Relaxed structures: P63/mmc Sr(10-10) on F-43m InP(111)B

2 cells of Sr(10-10) on 4 of InP(111)B, with [1-213] along [10-1]; the film is strained by +1.5% and −2.6% in the plane and +0.7% along its normal. The learned potential PET-MAD placed the film on the substrate, for up to three pairs of terminations. DFT then relaxed up to 6 Å on each side of the interface, with the rest of the substrate held and the rest of the film rigid, and the same atoms of each slab alone.

The interface (In28P28Sr16), relaxed in r2SCAN+rVV10:
72
Lattice="8.3241 0 0 -4.162 7.2089 0 0 0 50.4" pbc="T T F"
P -2.079 6.01 6.918
In -2.077 3.839 8.487
In -3.952 7.098 8.493
In -0.203 7.091 8.494
P 6.247 1.202 9.076
In 2.088 3.614 9.378
P 2.087 1.191 9.667
P -0.014 4.817 9.667
P 4.189 4.822 9.668
In 6.242 1.203 11.856
In 2.081 1.203 12.193
In 0.002 4.806 12.192
In 4.161 4.806 12.194
P 0 2.403 12.953
P 4.162 2.403 12.953
P -2.081 6.007 12.953
P 2.081 6.007 12.953
In 0 2.403 15.502
In 4.162 2.403 15.502
In -2.081 6.007 15.502
In 2.081 6.007 15.502
P 0 0 16.351
P 4.162 0 16.351
P -2.081 3.604 16.351
P 2.081 3.604 16.351
In 0 0 18.9
In 4.162 0 18.9
In -2.081 3.604 18.9
In 2.081 3.604 18.9
P 2.081 1.202 19.75
P 6.243 1.202 19.75
P 0 4.806 19.75
P 4.162 4.806 19.75
In 2.081 1.202 22.298
In 6.243 1.202 22.298
In 0 4.806 22.298
In 4.162 4.806 22.298
P 0 2.403 23.148
P 4.162 2.403 23.148
P -2.081 6.007 23.148
P 2.081 6.007 23.148
In 0.001 2.443 25.688
In 4.151 2.408 25.742
In -2.062 5.995 25.678
In 2.046 5.984 25.688
P 8.315 0.004 26.449
P -2.074 3.617 26.574
P 2.071 3.609 26.607
P -0.008 7.194 26.574
In 8.304 0.008 28.948
In -1.771 3.881 29.106
In -0.087 6.799 29.105
In 1.788 3.77 29.163
P 6.177 1.237 29.897
P 2.077 1.149 29.952
P 4.203 4.831 29.952
Sr 0.013 2.423 31.657
Sr 4.098 2.436 31.688
Sr 2.067 5.981 31.657
Sr -2.17 6.055 31.902
Sr 6.436 1.092 35.112
Sr 0.216 4.683 35.12
Sr 2.286 1.082 36.164
Sr 4.367 4.686 36.164
Sr -0.834 2.889 38.551
Sr 1.247 6.494 38.551
Sr 3.332 2.886 39.915
Sr -2.911 6.491 39.915
Sr 6.455 1.081 42.286
Sr 0.212 4.686 42.286
Sr 2.293 1.081 43.558
Sr 4.374 4.685 43.558

The strained slab of P63/mmc Sr(10-10) alone (Sr16), relaxed in r2SCAN+rVV10:
16
Lattice="8.3241 0 0 -4.162 7.2089 0 0 0 25.6" pbc="T T F"
Sr -0.841 2.89 6.607
Sr 1.239 6.495 6.607
Sr 3.32 2.896 7.87
Sr -2.923 6.5 7.871
Sr 6.428 1.089 10.232
Sr 0.186 4.694 10.232
Sr 2.266 1.097 11.599
Sr 4.347 4.701 11.599
Sr -0.854 2.904 13.986
Sr 1.227 6.508 13.986
Sr 3.312 2.901 15.35
Sr -2.931 6.505 15.35
Sr 6.434 1.096 17.721
Sr 0.191 4.7 17.721
Sr 2.273 1.095 18.993
Sr 4.354 4.699 18.993
